Relaxed crystal structures

Li2MnO3 (C2/m), relaxed in HSE06:
{"group": "C2/m", "cell": {"a": 4.9, "b": 8.472, "c": 5.001, "beta": 109.41}, "sites": [["Mn", "4g", 0, 0.1671, 0], ["Li", "2b", 0, 0.5, 0], ["Li", "2c", 0, 0, 0.5], ["Li", "4h", 0, 0.6612, 0.5], ["O", "4i", 0.2167, 0, 0.2258], ["O", "8j", 0.2543, 0.3205, 0.2217]]}

Ag4Mn3O8 (P4332), relaxed in r2SCAN+U:
{"group": "P4_332", "cell": {"a": 9.032}, "sites": [["Mn", "12d", 0.125, 0.4106, 0.8394], ["Ag", "4b", 0.625, 0.625, 0.625], ["Ag", "12d", 0.125, 0.6629, 0.5871], ["O", "8c", 0.3695, 0.3695, 0.3695], ["O", "24e", 0.2023, 0.8323, 0.1016]]}

Li2MnO3 (Fddd), relaxed in r2SCAN+U:
{"group": "Fddd", "origin": 2, "cell": {"a": 5.719, "b": 8.091, "c": 16.987}, "sites": [["Mn", "16g", 0.125, 0.125, 0.7088], ["Li", "16g", 0.125, 0.125, 0.045], ["Li", "16g", 0.125, 0.125, 0.8773], ["O", "16e", 0.8484, 0.125, 0.125], ["O", "32h", 0.6347, 0.3603, 0.0358]]}

Li15Mn7SbO24 (C2), relaxed in r2SCAN+U:
{"group": "C2", "cell": {"a": 8.164, "b": 17.104, "c": 5.767, "beta": 90.57}, "sites": [["Sb", "2a", 0, 0.086, 0], ["Mn", "2a", 0, 0.9112, 0], ["Mn", "2b", 0, 0.4158, 0.5], ["Mn", "2b", 0, 0.5829, 0.5], ["Mn", "4c", 0.7445, 0.168, 0.2575], ["Mn", "4c", 0.7528, 0.3325, 0.2502], ["Li", "2a", 0, 0.7476, 0], ["Li", "2a", 0, 0.4152, 0], ["Li", "2a", 0, 0.5789, 0], ["Li", "2b", 0, 0.247, 0.5], ["Li", "2b", 0, 0.7538, 0.5], ["Li", "2b", 0, 0.0783, 0.5], ["Li", "2b", 0, 0.9166, 0.5], ["Li", "4c", 0.7448, 0.9942, 0.2564], ["Li", "4c", 0.7562, 0.4984, 0.2561], ["Li", "4c", 0.7584, 0.6734, 0.2485], ["Li", "4c", 0.7302, 0.8268, 0.2395], ["O", "4c", 0.0016, 0.997, 0.2256], ["O", "4c", 0.2342, 0.9085, 0.01], ["O", "4c", 0.2426, 0.0902, 0.9904], ["O", "4c", 0.0002, 0.5003, 0.723], ["O", "4c", 0.234, 0.4099, 0.5093], ["O", "4c", 0.2328, 0.5891, 0.493], ["O", "4c", 0.741, 0.2487, 0.0351], ["O", "4c", 0.7494, 0.2499, 0.4761], ["O", "4c", 0.5166, 0.3383, 0.2398], ["O", "4c", 0.9837, 0.3406, 0.2657], ["O", "4c", 0.9811, 0.1591, 0.2585], ["O", "4c", 0.5141, 0.161, 0.2631]]}

Li23Mn11SbO36 (C2), relaxed in r2SCAN+U:
{"group": "C2", "cell": {"a": 8.139, "b": 17.071, "c": 9.56, "beta": 115.56}, "sites": [["Sb", "2a", 0, 0.086, 0], ["Mn", "2a", 0, 0.9114, 0], ["Mn", "4c", 0.8292, 0.1681, 0.1714], ["Mn", "4c", 0.8355, 0.3325, 0.1664], ["Mn", "4c", 0.1663, 0.416, 0.3354], ["Mn", "4c", 0.1654, 0.5834, 0.3345], ["Mn", "2b", 0, 0.6663, 0.5], ["Mn", "2b", 0, 0.8338, 0.5], ["Li", "2a", 0, 0.7477, 0], ["Li", "2a", 0, 0.415, 0], ["Li", "2a", 0, 0.579, 0], ["Li", "4c", 0.8308, 0.9945, 0.1721], ["Li", "4c", 0.8405, 0.4986, 0.1722], ["Li", "4c", 0.8414, 0.6737, 0.1679], ["Li", "4c", 0.8132, 0.8271, 0.1614], ["Li", "4c", 0.1649, 0.2477, 0.3274], ["Li", "4c", 0.1659, 0.7531, 0.3361], ["Li", "4c", 0.1696, 0.0798, 0.343], ["Li", "4c", 0.1662, 0.9185, 0.3332], ["Li", "2b", 0, 0.4976, 0.5], ["Li", "2b", 0, 0.0019, 0.5], ["Li", "2b", 0, 0.1697, 0.5], ["Li", "2b", 0, 0.3306, 0.5], ["O", "4c", 0.0762, 0.997, 0.1507], ["O", "4c", 0.238, 0.9088, 0.0065], ["O", "4c", 0.2402, 0.0903, 0.9942], ["O", "4c", 0.7528, 0.2488, 0.0226], ["O", "4c", 0.9074, 0.2499, 0.3174], ["O", "4c", 0.5958, 0.3383, 0.1601], ["O", "4c", 0.0733, 0.3407, 0.1786], ["O", "4c", 0.0676, 0.159, 0.1738], ["O", "4c", 0.6001, 0.1609, 0.1752], ["O", "4c", 0.2413, 0.5007, 0.4836], ["O", "4c", 0.0919, 0.4996, 0.1865], ["O", "4c", 0.4037, 0.4104, 0.3405], ["O", "4c", 0.9283, 0.4101, 0.3275], ["O", "4c", 0.3957, 0.5892, 0.3282], ["O", "4c", 0.934, 0.5894, 0.34], ["O", "4c", 0.9249, 0.75, 0.3518], ["O", "4c", 0.763, 0.8393, 0.4948], ["O", "4c", 0.7699, 0.6609, 0.508]]}

Li11Mn5SbO18 (Fdd2), relaxed in r2SCAN+U:
{"group": "Fdd2", "cell": {"a": 17.306, "b": 8.251, "c": 17.096}, "sites": [["Sb", "8a", 0, 0, 0.0845], ["Mn", "8a", 0, 0, 0.9117], ["Mn", "16b", 0.0861, 0.7422, 0.168], ["Mn", "16b", 0.0821, 0.751, 0.3343], ["Li", "8a", 0, 0, 0.7484], ["Li", "8a", 0, 0, 0.2619], ["Li", "8a", 0, 0, 0.5737], ["Li", "16b", 0.0809, 0.737, 0.9932], ["Li", "16b", 0.0821, 0.7581, 0.4989], ["Li", "16b", 0.0845, 0.7645, 0.6723], ["Li", "16b", 0.078, 0.7329, 0.8327], ["O", "16b", 0.0759, 0.0006, 0.998], ["O", "16b", 0.0031, 0.2284, 0.9104], ["O", "16b", 0.9982, 0.2405, 0.0908], ["O", "16b", 0.0092, 0.7502, 0.2505], ["O", "16b", 0.1554, 0.7456, 0.2517], ["O", "16b", 0.0798, 0.5173, 0.3385], ["O", "16b", 0.0903, 0.9804, 0.3376], ["O", "16b", 0.0835, 0.979, 0.1625], ["O", "16b", 0.0872, 0.5149, 0.1614]]}

Li11Mn5SbO18 (C2), relaxed in r2SCAN+U:
{"group": "C2", "cell": {"a": 14.969, "b": 8.583, "c": 5.049, "beta": 109.27}, "sites": [["Sb", "2a", 0, 0.167, 0], ["Mn", "2a", 0, 0.8204, 0], ["Mn", "4c", 0.1667, 0.6635, 0.0002], ["Mn", "4c", 0.1704, 0.3334, -0.0041], ["Li", "2a", 0, 0.4988, 0], ["Li", "4c", 0.1701, -0.0046, 0.005], ["Li", "2b", 0, -0.0217, 0.5], ["Li", "2b", 0, 0.6382, 0.5], ["Li", "4c", 0.162, 0.4897, 0.4939], ["Li", "4c", 0.1673, 0.1618, 0.5158], ["Li", "4c", 0.1672, 0.8332, 0.4999], ["O", "4c", 0.0724, 0.9911, 0.234], ["O", "4c", 0.402, 0.0002, 0.2179], ["O", "4c", 0.7403, -0.0017, 0.225], ["O", "4c", 0.0904, 0.3227, 0.223], ["O", "4c", 0.4187, 0.3148, 0.22], ["O", "4c", 0.7498, 0.3206, 0.226], ["O", "4c", 0.0838, 0.673, 0.2226], ["O", "4c", 0.4114, 0.6712, 0.2168], ["O", "4c", 0.753, 0.6793, 0.2207]]}

Li11Mn5SbO18 (Cc), relaxed in r2SCAN+U:
{"group": "Cc", "cell": {"a": 8.219, "b": 17.337, "c": 9.482, "beta": 115.51}, "sites": [["Sb", "4a", 0.0845, 0.8754, 0.169], ["Mn", "4a", 0.9156, 0.8762, 0.8218], ["Mn", "4a", 0.4268, 0.9599, 0.3312], ["Mn", "4a", 0.9153, 0.7894, 0.3357], ["Mn", "4a", 0.5907, 0.959, 0.6641], ["Mn", "4a", 0.0865, 0.7912, 0.6667], ["Li", "4a", 0.7543, 0.8775, 0.4863], ["Li", "4a", 0.2569, 0.8774, 0.5121], ["Li", "4a", 0.5974, 0.8773, 0.1613], ["Li", "4a", 0.4224, 0.8765, 0.8383], ["Li", "4a", 0.2432, 0.9629, 0.9843], ["Li", "4a", 0.7469, 0.7896, 0.9918], ["Li", "4a", 0.7545, 0.9636, 0.9941], ["Li", "4a", 0.2592, 0.792, 1.0013], ["Li", "4a", 0.44, 0.7914, 0.3427], ["Li", "4a", 0.0704, 0.9554, 0.6461], ["Li", "4a", 0.5832, 0.7961, 0.658], ["O", "4a", 0.9994, 0.9493, 0.9954], ["O", "4a", 1.0035, 0.7988, 0.9943], ["O", "4a", 0.6809, 0.8794, 0.8165], ["O", "4a", 0.1448, 0.8719, 0.8165], ["O", "4a", 0.8486, 0.8663, 0.1744], ["O", "4a", 0.3327, 0.8772, 0.1787], ["O", "4a", 0.5038, 0.8851, 0.4969], ["O", "4a", 0.0056, 0.8617, 0.5021], ["O", "4a", 0.5072, 0.0327, 0.4964], ["O", "4a", 1.0026, 0.7161, 0.5005], ["O", "4a", 0.8238, 0.9513, 0.6675], ["O", "4a", 0.859, 0.7942, 0.6776], ["O", "4a", 0.3627, 0.9618, 0.676], ["O", "4a", 0.3255, 0.7896, 0.6807], ["O", "4a", 0.1884, 0.9583, 0.3229], ["O", "4a", 0.1473, 0.7914, 0.3249], ["O", "4a", 0.6451, 0.9617, 0.3168], ["O", "4a", 0.6815, 0.7881, 0.3242]]}
